Relaxed structures from a DFT study of these cases:
- a 2-atom Sb cluster on bare α-Al2O3(0001)
- a single Sb adatom on bare α-Al2O3(0001)
- a 3-atom Sb cluster on bare α-Al2O3(0001)
- a 4-atom Sb cluster on bare α-Al2O3(0001)
- a 5-atom Sb cluster on bare α-Al2O3(0001)
- a 6-atom Sb cluster on bare α-Al2O3(0001)

They can include metastable forms and reference structures, such as a clean host or a free molecule. Learned potentials proposed many of the starting structures, and made any amorphous part.

A slab (Al56O84Sb2), relaxed in r2SCAN+rVV10 with the first 35 atoms held:
142
Lattice="12.5758 0 0 -6.2879 10.891 0 0 0 25.3" pbc="T T F"
Al 0.001 0 2
Al 8.085 1.556 2
Al 3.594 3.112 2
Al -0.897 4.668 2
Al 7.187 6.224 2
Al 2.696 7.78 2
Al -1.796 9.336 2
O 11.002 0.59 2.137
O 1.299 1.069 2.137
O 3.871 1.453 2.137
O 6.511 2.146 2.137
O 9.383 2.625 2.137
O -0.621 3.009 2.137
O 2.019 3.702 2.137
O 4.892 4.181 2.137
O 7.464 4.565 2.137
O -2.472 5.258 2.137
O 0.401 5.737 2.137
O 2.972 6.121 2.137
O 5.612 6.814 2.137
O -4.091 7.293 2.137
O -1.519 7.677 2.137
O 1.121 8.369 2.137
O 3.994 8.848 2.137
O 6.565 9.233 2.137
O -3.37 9.925 2.137
O -0.498 10.404 2.137
O 2.074 10.789 2.137
Al 5.39 1.038 3.002
Al 0.899 2.593 3.002
Al 8.984 4.149 3.002
Al 4.492 5.705 3.002
Al 0.001 7.261 3.002
Al -4.49 8.817 3.002
Al 3.594 10.373 3.002
Al 2.695 0.52 3.282
Al 10.781 2.075 3.282
Al 6.289 3.631 3.281
Al 1.797 5.186 3.282
Al -2.694 6.742 3.282
Al 5.391 8.298 3.282
Al 0.899 9.854 3.281
O 4.277 0.062 4.282
O 6.791 0.561 4.282
O 9.594 0.933 4.282
O -0.215 1.619 4.279
O 2.3 2.116 4.279
O 5.103 2.49 4.281
O 7.869 3.175 4.282
O 10.381 3.674 4.279
O 0.612 4.046 4.28
O 3.381 4.733 4.278
O 5.894 5.229 4.281
O 8.696 5.601 4.282
O -1.113 6.286 4.282
O 1.402 6.785 4.283
O 4.205 7.158 4.283
O 6.972 7.842 4.282
O -3.089 8.339 4.283
O -0.286 8.713 4.282
O 2.48 9.398 4.282
O 4.995 9.896 4.282
O -4.777 10.265 4.278
Al 0.004 0.002 5.172
Al 8.085 1.557 5.176
Al 3.591 3.115 5.172
Al -0.898 4.664 5.174
Al 7.187 6.224 5.176
Al 2.696 7.78 5.177
Al -1.795 9.334 5.177
Al 5.389 1.039 5.579
Al 0.899 2.594 5.596
Al 8.984 4.15 5.58
Al 4.492 5.706 5.581
Al 0.001 7.259 5.581
Al -4.491 8.816 5.58
Al 3.595 10.373 5.58
O 8.374 0.104 6.478
O 11.175 0.478 6.474
O 1.115 0.962 6.461
O 3.882 1.66 6.475
O 6.683 2.032 6.478
O 9.198 2.533 6.477
O -0.62 3.223 6.463
O 2.203 3.596 6.462
O 4.71 4.09 6.477
O 7.475 4.772 6.478
O -2.301 5.145 6.479
O 0.217 5.643 6.479
O 2.984 6.327 6.48
O 5.785 6.702 6.478
O 8.301 7.2 6.478
O -1.507 7.884 6.478
O 1.294 8.256 6.478
O 3.81 8.756 6.478
O 6.579 9.437 6.48
O -3.2 9.811 6.481
O -0.683 10.312 6.479
Al 2.688 0.527 7.469
Al 10.788 2.08 7.47
Al 6.286 3.631 7.476
Al 1.795 5.176 7.476
Al -2.692 6.74 7.476
Al 5.391 8.301 7.476
Al 0.899 9.854 7.476
Al 0.005 0.01 7.749
Al 3.585 3.114 7.749
Al 8.088 1.557 7.757
Al -0.891 4.659 7.755
Al 7.187 6.225 7.758
Al 2.695 7.777 7.758
Al -1.798 9.338 7.759
O 6.966 0.449 8.62
O 9.61 1.143 8.619
O -0.388 1.537 8.601
O 2.459 2.009 8.6
O 5.107 2.698 8.618
O 7.684 3.08 8.62
O -2.015 3.558 8.625
O 0.625 4.239 8.617
O 3.192 4.634 8.626
O 6.067 5.116 8.621
O 8.706 5.809 8.621
O -1.296 6.187 8.619
O 1.575 6.667 8.621
O 4.216 7.366 8.622
O 6.787 7.749 8.622
O -2.916 8.228 8.621
O -0.277 8.92 8.621
O 2.296 9.303 8.62
O 5.174 9.79 8.62
O -4.77 10.484 8.632
O -2.201 10.864 8.621
Al 5.39 1.039 8.738
Al 8.985 4.149 8.743
Al 4.491 5.705 8.742
Al 0 7.259 8.744
Al -4.491 8.821 8.74
Al 3.595 10.373 8.739
Al 0.899 2.596 8.933
Sb 1.064 1.772 11.7
Sb 1.258 0.57 13.843

A slab (Al56O84Sb2), relaxed in r2SCAN+rVV10 with the first 35 atoms held:
142
Lattice="12.5758 0 0 -6.2879 10.891 0 0 0 25.3" pbc="T T F"
Al 0.001 0 2
Al 8.085 1.556 2
Al 3.594 3.112 2
Al -0.897 4.668 2
Al 7.187 6.224 2
Al 2.696 7.78 2
Al -1.796 9.336 2
O 11.002 0.59 2.137
O 1.299 1.069 2.137
O 3.871 1.453 2.137
O 6.511 2.146 2.137
O 9.383 2.625 2.137
O -0.621 3.009 2.137
O 2.019 3.702 2.137
O 4.892 4.181 2.137
O 7.464 4.565 2.137
O -2.472 5.258 2.137
O 0.401 5.737 2.137
O 2.972 6.121 2.137
O 5.612 6.814 2.137
O -4.091 7.293 2.137
O -1.519 7.677 2.137
O 1.121 8.369 2.137
O 3.994 8.848 2.137
O 6.565 9.233 2.137
O -3.37 9.925 2.137
O -0.498 10.404 2.137
O 2.074 10.789 2.137
Al 5.39 1.038 3.002
Al 0.899 2.593 3.002
Al 8.984 4.149 3.002
Al 4.492 5.705 3.002
Al 0.001 7.261 3.002
Al -4.49 8.817 3.002
Al 3.594 10.373 3.002
Al 2.696 0.517 3.282
Al 10.78 2.075 3.283
Al 6.29 3.631 3.283
Al 1.796 5.188 3.283
Al -2.693 6.743 3.285
Al 5.391 8.298 3.284
Al 0.897 9.854 3.284
O 4.277 0.062 4.28
O 6.795 0.563 4.282
O 9.594 0.934 4.283
O -0.215 1.616 4.282
O 2.302 2.114 4.278
O 5.106 2.489 4.279
O 7.871 3.175 4.283
O 10.388 3.671 4.282
O 0.612 4.041 4.279
O 3.378 4.731 4.286
O 5.893 5.229 4.282
O 8.696 5.602 4.282
O -1.111 6.285 4.282
O 1.402 6.785 4.279
O 4.201 7.155 4.287
O 6.969 7.842 4.282
O -3.095 8.344 4.274
O -0.282 8.715 4.282
O 2.479 9.401 4.281
O 4.994 9.896 4.282
O -4.781 10.271 4.281
Al 8.087 1.558 5.179
Al 3.599 3.107 5.167
Al -0.894 4.669 5.174
Al 7.187 6.226 5.176
Al 2.687 7.783 5.164
Al -1.797 9.332 5.171
Al 6.287 10.888 5.176
Al 5.396 1.033 5.583
Al 0.897 2.586 5.573
Al 8.988 4.154 5.584
Al 4.491 5.706 5.59
Al -0.007 7.267 5.614
Al -4.488 8.818 5.582
Al 3.592 10.375 5.584
O -1.531 7.9 6.446
O 8.376 0.101 6.487
O 11.175 0.478 6.48
O 1.115 0.978 6.481
O 3.886 1.66 6.475
O 6.686 2.033 6.482
O 9.203 2.535 6.48
O -0.595 3.218 6.486
O 2.195 3.58 6.463
O 4.71 4.084 6.473
O 7.476 4.775 6.48
O -2.289 5.147 6.472
O 0.235 5.637 6.467
O 2.958 6.332 6.487
O 5.784 6.7 6.479
O 8.3 7.203 6.48
O 1.308 8.244 6.489
O 3.809 8.753 6.473
O 6.576 9.44 6.478
O -3.202 9.817 6.477
O -0.678 10.314 6.475
Al 1.792 5.166 7.408
Al 2.699 0.514 7.475
Al 10.785 2.087 7.476
Al 6.296 3.633 7.475
Al -2.669 6.754 7.472
Al 5.391 8.298 7.467
Al 0.887 9.838 7.491
Al 3.605 3.108 7.742
Al 2.681 7.795 7.733
Al -1.784 9.326 7.748
Al -0.001 0 7.758
Al 8.087 1.555 7.76
Al -0.883 4.705 7.761
Al 7.197 6.227 7.756
O 6.969 0.448 8.63
O 9.61 1.151 8.627
O -0.4 1.526 8.624
O 2.478 2.014 8.616
O 5.115 2.701 8.626
O 7.695 3.087 8.621
O -1.998 3.577 8.622
O 0.65 4.27 8.616
O 3.196 4.66 8.575
O 6.077 5.118 8.631
O 8.719 5.814 8.619
O -1.266 6.231 8.58
O 4.197 7.355 8.604
O 6.782 7.749 8.624
O -2.911 8.232 8.627
O -0.272 8.9 8.59
O 2.302 9.3 8.632
O 5.164 9.779 8.619
O -4.769 10.477 8.624
O -2.193 10.858 8.616
Al 0.898 2.597 8.726
Al 5.392 1.037 8.758
Al 8.997 4.155 8.76
Al 4.512 5.706 8.837
O 1.554 6.704 8.761
Al -4.488 8.817 8.753
Al 3.594 10.382 8.756
Al -0.109 7.319 9.235
Sb 2.216 6.306 10.802
Sb 0.074 7.182 11.94

A slab (Al56O84Sb2), relaxed in r2SCAN+rVV10 with the first 35 atoms held:
142
Lattice="12.5758 0 0 -6.2879 10.891 0 0 0 25.3" pbc="T T F"
Al 0.001 0 2
Al 8.085 1.556 2
Al 3.594 3.112 2
Al -0.897 4.668 2
Al 7.187 6.224 2
Al 2.696 7.78 2
Al -1.796 9.336 2
O 11.002 0.59 2.137
O 1.299 1.069 2.137
O 3.871 1.453 2.137
O 6.511 2.146 2.137
O 9.383 2.625 2.137
O -0.621 3.009 2.137
O 2.019 3.702 2.137
O 4.892 4.181 2.137
O 7.464 4.565 2.137
O -2.472 5.258 2.137
O 0.401 5.737 2.137
O 2.972 6.121 2.137
O 5.612 6.814 2.137
O -4.091 7.293 2.137
O -1.519 7.677 2.137
O 1.121 8.369 2.137
O 3.994 8.848 2.137
O 6.565 9.233 2.137
O -3.37 9.925 2.137
O -0.498 10.404 2.137
O 2.074 10.789 2.137
Al 5.39 1.038 3.002
Al 0.899 2.593 3.002
Al 8.984 4.149 3.002
Al 4.492 5.705 3.002
Al 0.001 7.261 3.002
Al -4.49 8.817 3.002
Al 3.594 10.373 3.002
Al 2.694 0.522 3.284
Al 10.781 2.072 3.283
Al 6.289 3.63 3.282
Al 1.798 5.18 3.28
Al -2.698 6.743 3.282
Al 5.393 8.299 3.282
Al 0.9 9.859 3.281
O 4.275 0.068 4.276
O 6.789 0.562 4.279
O 9.587 0.928 4.28
O -0.219 1.623 4.28
O 2.297 2.124 4.278
O 5.102 2.494 4.279
O 7.869 3.174 4.282
O 10.38 3.667 4.277
O 0.606 4.057 4.287
O 3.381 4.735 4.275
O 5.896 5.23 4.281
O 8.698 5.599 4.279
O -1.107 6.281 4.285
O 1.403 6.789 4.285
O 4.211 7.157 4.276
O 6.98 7.838 4.279
O -3.072 8.335 4.296
O -0.292 8.709 4.285
O 2.47 9.388 4.292
O 4.991 9.893 4.279
O -4.774 10.259 4.274
Al 0.004 -0.001 5.172
Al 8.081 1.555 5.179
Al 3.59 3.118 5.176
Al -0.915 4.65 5.176
Al 7.193 6.223 5.178
Al 2.716 7.772 5.181
Al -1.793 9.362 5.188
Al 0.003 7.255 5.513
Al 5.384 1.052 5.587
Al 0.9 2.588 5.618
Al 8.976 4.142 5.589
Al 4.506 5.703 5.58
Al -4.487 8.813 5.589
Al 3.589 10.377 5.589
O 1.113 0.945 6.438
O 8.361 0.105 6.48
O 11.171 0.478 6.469
O 3.869 1.671 6.466
O 6.682 2.041 6.476
O 9.201 2.527 6.481
O -0.605 3.247 6.486
O 2.191 3.617 6.464
O 4.701 4.094 6.481
O 7.469 4.772 6.478
O -2.301 5.136 6.468
O 0.226 5.67 6.518
O 2.995 6.335 6.46
O 5.789 6.704 6.477
O 8.308 7.191 6.48
O -1.443 7.84 6.54
O 1.239 8.226 6.528
O 3.792 8.748 6.476
O 6.574 9.43 6.472
O -3.183 9.801 6.479
O -0.693 10.322 6.468
Al 1.832 5.185 7.439
Al 2.671 0.544 7.475
Al 10.8 2.07 7.493
Al 6.275 3.63 7.476
Al -2.707 6.721 7.504
Al 5.395 8.303 7.476
Al 0.885 9.887 7.505
Al 0.004 0.019 7.746
Al 8.088 1.566 7.759
Al 3.555 3.104 7.762
Al -0.911 4.636 7.762
Al 7.184 6.222 7.758
Al 2.705 7.782 7.78
Al -1.81 9.367 7.79
Al -0.021 7.295 8.226
O 6.955 0.475 8.632
O 9.604 1.143 8.628
O -0.378 1.543 8.579
O 2.416 2.016 8.57
O 5.09 2.708 8.623
O 7.674 3.083 8.627
O -2.029 3.556 8.639
O 3.181 4.646 8.624
O 6.066 5.114 8.626
O 8.699 5.799 8.635
O -1.278 6.179 8.592
O 1.547 6.652 8.566
O 4.218 7.358 8.631
O 6.786 7.745 8.624
O -2.927 8.228 8.619
O -0.278 8.942 8.601
O 2.302 9.315 8.62
O 5.17 9.787 8.612
O -4.773 10.475 8.619
O -2.212 10.89 8.63
O 0.613 4.213 8.74
Al 5.379 1.056 8.804
Al 8.973 4.142 8.801
Al 4.495 5.699 8.778
Al -4.499 8.82 8.787
Al 3.601 10.38 8.79
Al 0.902 2.476 9.259
Sb 0.64 5.025 10.806
Sb 0.93 2.702 11.931

A slab (Al56O84Sb2), relaxed in r2SCAN+rVV10 with the first 35 atoms held:
142
Lattice="12.5758 0 0 -6.2879 10.891 0 0 0 25.3" pbc="T T F"
Al 0.001 0 2
Al 8.085 1.556 2
Al 3.594 3.112 2
Al -0.897 4.668 2
Al 7.187 6.224 2
Al 2.696 7.78 2
Al -1.796 9.336 2
O 11.002 0.59 2.137
O 1.299 1.069 2.137
O 3.871 1.453 2.137
O 6.511 2.146 2.137
O 9.383 2.625 2.137
O -0.621 3.009 2.137
O 2.019 3.702 2.137
O 4.892 4.181 2.137
O 7.464 4.565 2.137
O -2.472 5.258 2.137
O 0.401 5.737 2.137
O 2.972 6.121 2.137
O 5.612 6.814 2.137
O -4.091 7.293 2.137
O -1.519 7.677 2.137
O 1.121 8.369 2.137
O 3.994 8.848 2.137
O 6.565 9.233 2.137
O -3.37 9.925 2.137
O -0.498 10.404 2.137
O 2.074 10.789 2.137
Al 5.39 1.038 3.002
Al 0.899 2.593 3.002
Al 8.984 4.149 3.002
Al 4.492 5.705 3.002
Al 0.001 7.261 3.002
Al -4.49 8.817 3.002
Al 3.594 10.373 3.002
Al 2.697 0.517 3.284
Al 10.78 2.076 3.284
Al 6.29 3.631 3.282
Al 1.796 5.186 3.283
Al -2.694 6.745 3.284
Al 5.393 8.298 3.283
Al 0.897 9.855 3.285
O 4.282 0.067 4.275
O 6.796 0.563 4.281
O 9.597 0.934 4.288
O -0.221 1.616 4.286
O 2.299 2.118 4.282
O 5.103 2.492 4.282
O 7.871 3.173 4.28
O 10.387 3.671 4.283
O 0.609 4.044 4.283
O 3.378 4.73 4.284
O 5.894 5.227 4.277
O 8.699 5.595 4.273
O -1.111 6.285 4.283
O 1.403 6.782 4.283
O 4.2 7.159 4.283
O 6.968 7.843 4.279
O -3.087 8.34 4.276
O -0.285 8.714 4.282
O 2.482 9.398 4.287
O 4.988 9.9 4.281
O -4.778 10.269 4.278
Al 8.085 1.56 5.175
Al 3.593 3.109 5.178
Al -0.9 4.669 5.18
Al 7.197 6.222 5.167
Al 2.691 7.777 5.173
Al -1.8 9.34 5.176
Al -6.285 10.886 5.163
Al 5.389 1.039 5.583
Al 0.899 2.596 5.585
Al 8.986 4.153 5.585
Al 4.491 5.697 5.574
Al -0.005 7.263 5.585
Al -4.484 8.816 5.613
Al 3.591 10.376 5.586
O 8.303 7.175 6.444
O -3.177 9.825 6.448
O 8.375 0.106 6.485
O 11.163 0.455 6.528
O 1.111 0.977 6.469
O 3.881 1.662 6.48
O 6.684 2.038 6.477
O 9.201 2.533 6.479
O -0.609 3.213 6.485
O 2.192 3.592 6.48
O 4.707 4.09 6.479
O 7.477 4.771 6.476
O -2.298 5.146 6.484
O 0.219 5.645 6.482
O 2.995 6.334 6.489
O 5.782 6.691 6.457
O -1.507 7.886 6.479
O 1.301 8.257 6.474
O 3.826 8.767 6.501
O 6.542 9.457 6.452
O -0.679 10.317 6.478
Al 5.429 8.267 7.403
Al 2.697 0.496 7.479
Al 10.783 2.082 7.484
Al 6.29 3.645 7.474
Al 1.796 5.187 7.48
Al -2.709 6.767 7.485
Al 0.882 9.858 7.467
Al 0.042 0.003 7.735
Al 8.076 1.572 7.751
Al 3.592 3.108 7.759
Al -0.901 4.678 7.761
Al 7.206 6.249 7.75
Al 2.699 7.785 7.755
Al -1.826 9.332 7.763
O 6.809 7.798 8.541
O 6.969 0.454 8.623
O 9.595 1.172 8.632
O -0.394 1.509 8.632
O 2.469 1.999 8.622
O 5.116 2.703 8.622
O 7.683 3.093 8.622
O -2.014 3.565 8.63
O 0.621 4.252 8.626
O 3.197 4.641 8.623
O 6.074 5.138 8.614
O 8.706 5.817 8.633
O -1.3 6.2 8.627
O 1.578 6.679 8.624
O 4.237 7.387 8.631
O -2.956 8.24 8.603
O -0.286 8.925 8.617
O 2.286 9.303 8.615
O -4.756 10.435 8.575
O -2.194 10.863 8.629
Al 4.496 5.712 8.744
O 5.173 9.795 8.726
Al 5.391 1.042 8.757
Al 0.897 2.593 8.771
Al 8.985 4.158 8.76
Al -0.001 7.269 8.76
Al 3.541 10.41 8.771
Al -4.49 8.818 9.141
Sb 5.206 9.354 10.94
Sb -5.017 8.89 11.841

A slab (Al56O84Sb2), relaxed in r2SCAN+rVV10 with the first 35 atoms held:
142
Lattice="12.5758 0 0 -6.2879 10.891 0 0 0 25.3" pbc="T T F"
Al 0.001 0 2
Al 8.085 1.556 2
Al 3.594 3.112 2
Al -0.897 4.668 2
Al 7.187 6.224 2
Al 2.696 7.78 2
Al -1.796 9.336 2
O 11.002 0.59 2.137
O 1.299 1.069 2.137
O 3.871 1.453 2.137
O 6.511 2.146 2.137
O 9.383 2.625 2.137
O -0.621 3.009 2.137
O 2.019 3.702 2.137
O 4.892 4.181 2.137
O 7.464 4.565 2.137
O -2.472 5.258 2.137
O 0.401 5.737 2.137
O 2.972 6.121 2.137
O 5.612 6.814 2.137
O -4.091 7.293 2.137
O -1.519 7.677 2.137
O 1.121 8.369 2.137
O 3.994 8.848 2.137
O 6.565 9.233 2.137
O -3.37 9.925 2.137
O -0.498 10.404 2.137
O 2.074 10.789 2.137
Al 5.39 1.038 3.002
Al 0.899 2.593 3.002
Al 8.984 4.149 3.002
Al 4.492 5.705 3.002
Al 0.001 7.261 3.002
Al -4.49 8.817 3.002
Al 3.594 10.373 3.002
Al 2.695 0.52 3.284
Al 10.779 2.076 3.285
Al 6.29 3.629 3.284
Al 1.797 5.186 3.283
Al -2.695 6.74 3.282
Al 5.39 8.299 3.284
Al 0.9 9.855 3.282
O 4.276 0.065 4.279
O 6.791 0.561 4.279
O 9.594 0.927 4.274
O -0.215 1.618 4.282
O 2.299 2.118 4.282
O 5.099 2.49 4.282
O 7.866 3.178 4.282
O 10.384 3.675 4.281
O 0.611 4.048 4.281
O 3.378 4.73 4.283
O 5.891 5.226 4.281
O 8.695 5.601 4.28
O -1.11 6.288 4.278
O 1.404 6.785 4.282
O 4.205 7.156 4.282
O 6.975 7.84 4.287
O -3.09 8.339 4.285
O -0.285 8.715 4.278
O 2.481 9.394 4.28
O 4.996 9.894 4.282
O -4.779 10.268 4.282
Al 0 0 5.176
Al 8.088 1.556 5.171
Al 3.592 3.113 5.178
Al -0.9 4.671 5.174
Al 7.188 6.215 5.164
Al 2.699 7.78 5.177
Al -1.794 9.342 5.166
Al 5.392 1.044 5.583
Al 0.893 2.596 5.584
Al 8.982 4.139 5.615
Al 4.49 5.702 5.585
Al 0.009 7.263 5.575
Al -4.49 8.816 5.59
Al 3.592 10.374 5.583
O 9.196 2.502 6.445
O 8.371 0.097 6.477
O 11.173 0.475 6.479
O 1.111 0.976 6.478
O 3.879 1.662 6.481
O 6.68 2.034 6.474
O -0.617 3.224 6.471
O 2.187 3.591 6.48
O 4.709 4.09 6.487
O 7.478 4.79 6.49
O -2.302 5.165 6.467
O 0.207 5.654 6.485
O 2.982 6.327 6.481
O 5.787 6.701 6.475
O 8.31 7.175 6.488
O -1.502 7.89 6.463
O 1.293 8.256 6.481
O 3.809 8.753 6.477
O 6.578 9.437 6.48
O -3.196 9.816 6.474
O -0.685 10.313 6.475
Al -2.672 6.749 7.407
Al 2.69 0.524 7.475
Al 10.758 2.091 7.471
Al 6.309 3.628 7.492
Al 1.784 5.185 7.477
Al 5.39 8.298 7.467
Al 0.901 9.859 7.475
Al 8.087 1.57 7.747
Al 7.181 6.203 7.736
Al -1.797 9.347 7.743
Al 12.568 0.008 7.756
Al 3.594 3.114 7.76
Al -0.938 4.662 7.761
Al 2.696 7.778 7.759
O 6.965 0.451 8.616
O 9.598 1.141 8.626
O -0.41 1.533 8.619
O 2.464 2.01 8.621
O 5.112 2.698 8.63
O 7.701 3.092 8.59
O 10.509 3.566 8.578
O 0.597 4.26 8.622
O 3.183 4.635 8.627
O 6.066 5.122 8.633
O -1.326 6.207 8.618
O 1.574 6.67 8.625
O 4.22 7.362 8.621
O 6.803 7.736 8.605
O -2.936 8.216 8.575
O -0.287 8.917 8.617
O 2.295 9.302 8.624
O 5.17 9.779 8.624
O -4.775 10.485 8.63
O -2.2 10.858 8.626
Al -0.002 7.257 8.735
Al 5.39 1.039 8.762
Al 0.888 2.602 8.761
Al 4.484 5.701 8.76
O 8.689 5.77 8.763
Al -4.502 8.835 8.825
Al 3.593 10.374 8.757
Al 8.989 4.022 9.236
Sb 8.706 6.537 10.809
Sb 9.02 4.24 11.941

A slab (Al56O84Sb2), relaxed in r2SCAN+rVV10 with the first 35 atoms held:
142
Lattice="12.5758 0 0 -6.2879 10.891 0 0 0 25.3" pbc="T T F"
Al 0.001 0 2
Al 8.085 1.556 2
Al 3.594 3.112 2
Al -0.897 4.668 2
Al 7.187 6.224 2
Al 2.696 7.78 2
Al -1.796 9.336 2
O 11.002 0.59 2.137
O 1.299 1.069 2.137
O 3.871 1.453 2.137
O 6.511 2.146 2.137
O 9.383 2.625 2.137
O -0.621 3.009 2.137
O 2.019 3.702 2.137
O 4.892 4.181 2.137
O 7.464 4.565 2.137
O -2.472 5.258 2.137
O 0.401 5.737 2.137
O 2.972 6.121 2.137
O 5.612 6.814 2.137
O -4.091 7.293 2.137
O -1.519 7.677 2.137
O 1.121 8.369 2.137
O 3.994 8.848 2.137
O 6.565 9.233 2.137
O -3.37 9.925 2.137
O -0.498 10.404 2.137
O 2.074 10.789 2.137
Al 5.39 1.038 3.002
Al 0.899 2.593 3.002
Al 8.984 4.149 3.002
Al 4.492 5.705 3.002
Al 0.001 7.261 3.002
Al -4.49 8.817 3.002
Al 3.594 10.373 3.002
Al 2.695 0.517 3.283
Al 10.78 2.075 3.284
Al 6.29 3.632 3.282
Al 1.796 5.188 3.284
Al -2.695 6.744 3.285
Al 5.392 8.297 3.284
Al 0.899 9.853 3.283
O 4.28 0.065 4.278
O 6.793 0.562 4.282
O 9.595 0.933 4.282
O -0.211 1.616 4.286
O 2.3 2.115 4.285
O 5.104 2.492 4.278
O 7.87 3.171 4.281
O 10.386 3.67 4.281
O 0.611 4.044 4.282
O 3.378 4.733 4.279
O 5.893 5.229 4.28
O 8.695 5.595 4.274
O -1.113 6.285 4.282
O 1.401 6.785 4.283
O 4.201 7.158 4.282
O 6.968 7.845 4.282
O -3.089 8.342 4.281
O -0.287 8.716 4.282
O 2.48 9.397 4.283
O 4.993 9.893 4.281
O -4.779 10.269 4.279
Al 8.088 1.556 5.177
Al 3.596 3.119 5.166
Al -0.899 4.667 5.176
Al 7.191 6.225 5.172
Al 2.693 7.78 5.179
Al -1.798 9.338 5.174
Al 6.29 10.882 5.163
Al 5.399 1.039 5.575
Al 0.899 2.593 5.591
Al 8.981 4.151 5.583
Al 4.494 5.712 5.584
Al -0.005 7.263 5.585
Al -4.492 8.807 5.616
Al 3.592 10.369 5.585
O 8.298 7.171 6.446
O 8.372 0.104 6.481
O 11.176 0.478 6.474
O 1.124 0.951 6.486
O 3.888 1.666 6.463
O 6.682 2.032 6.481
O 9.199 2.53 6.478
O -0.609 3.215 6.478
O 2.195 3.593 6.473
O 4.706 4.09 6.475
O 7.473 4.764 6.478
O -2.302 5.142 6.48
O 0.213 5.643 6.48
O 2.982 6.329 6.482
O 5.782 6.703 6.475
O -1.515 7.891 6.472
O 1.289 8.258 6.48
O 3.81 8.758 6.488
O 6.58 9.457 6.49
O -3.201 9.833 6.468
O -0.692 10.322 6.486
Al 2.717 0.526 7.407
Al 10.78 2.076 7.467
Al 6.291 3.636 7.476
Al 1.792 5.191 7.476
Al -2.716 6.758 7.472
Al 5.411 8.296 7.493
Al 0.886 9.852 7.477
Al 3.592 3.123 7.742
Al 7.189 6.239 7.749
Al 6.282 10.872 7.733
Al 8.086 1.555 7.759
Al -0.905 4.675 7.756
Al 2.696 7.782 7.761
Al -1.836 9.33 7.762
O 6.963 0.447 8.625
O 9.61 1.139 8.62
O -0.382 1.514 8.603
O 2.452 1.994 8.573
O 5.102 2.694 8.617
O 7.685 3.079 8.624
O -2.016 3.555 8.624
O 0.616 4.259 8.631
O 3.19 4.635 8.627
O 6.067 5.118 8.617
O 8.7 5.81 8.627
O -1.308 6.2 8.619
O 1.566 6.676 8.622
O 4.214 7.366 8.63
O 6.804 7.761 8.592
O -2.966 8.234 8.58
O -0.301 8.928 8.623
O 2.285 9.302 8.627
O 5.168 9.79 8.633
O -2.225 10.875 8.617
Al 5.387 1.034 8.733
Al 0.889 2.611 8.843
Al 8.983 4.151 8.755
Al 4.492 5.707 8.761
Al -0.011 7.27 8.76
O -4.786 10.441 8.764
Al 3.586 10.368 8.757
Al -4.485 8.69 9.241
Sb 1.51 0.327 10.797
Sb -4.459 8.929 11.943
